Relaxed crystal structures

Sr3La2Ge3 (P63/mcm), relaxed in r2SCAN:
{"group": "P6_3/mcm", "cell": {"a": 9.077, "c": 7.35}, "sites": [["La", "4d", "1/3", "2/3", 0], ["Sr", "6g", 0.2634, 0, 0.25], ["Ge", "6g", 0.6067, 0, 0.25]]}

LiSr2AlGe2 (Imm2), relaxed in r2SCAN:
{"group": "Imm2", "cell": {"a": 4.346, "b": 9.152, "c": 7.739}, "sites": [["Sr", "4d", 0, 0.2457, 0.667], ["Al", "2a", 0, 0, 0.0107], ["Li", "2b", 0, 0.5, -0.0055], ["Ge", "2a", 0, 0, 0.3258], ["Ge", "2b", 0, 0.5, 0.3367]]}

LiSr2AlGe2 (Pmmn), relaxed in r2SCAN:
{"group": "Pmmn", "origin": 2, "cell": {"a": 4.408, "b": 8.842, "c": 7.781}, "sites": [["Sr", "4e", 0.25, 0.4953, 0.2424], ["Al", "2a", 0.25, 0.25, 0.5935], ["Ge", "2a", 0.25, 0.25, 0.9087], ["Li", "2b", 0.25, 0.75, 0.9249], ["Ge", "2b", 0.25, 0.75, 0.5805]]}

SrZnGe (P63/mmc), relaxed in r2SCAN:
{"group": "P6_3/mmc", "cell": {"a": 4.301, "c": 27.646}, "sites": [["Sr", "2a", 0, 0, 0], ["Sr", "4e", 0, 0, 0.1663], ["Zn", "4f", "1/3", "2/3", 0.0833], ["Zn", "2c", "1/3", "2/3", 0.25], ["Ge", "4f", "1/3", "2/3", 0.582], ["Ge", "2d", "1/3", "2/3", 0.75]]}

SrZnGe (P-6m2), relaxed in r2SCAN:
{"group": "P-6m2", "cell": {"a": 4.302, "c": 27.636}, "sites": [["Sr", "2g", 0, 0, 0.0824], ["Sr", "2g", 0, 0, 0.2485], ["Sr", "2g", 0, 0, 0.4161], ["Zn", "1e", "2/3", "1/3", 0], ["Ge", "1c", "1/3", "2/3", 0], ["Zn", "2h", "1/3", "2/3", 0.1655], ["Ge", "2i", "2/3", "1/3", 0.1639], ["Zn", "2h", "1/3", "2/3", 0.332], ["Ge", "2i", "2/3", "1/3", 0.3319], ["Zn", "1d", "1/3", "2/3", 0.5], ["Ge", "1f", "2/3", "1/3", 0.5]]}
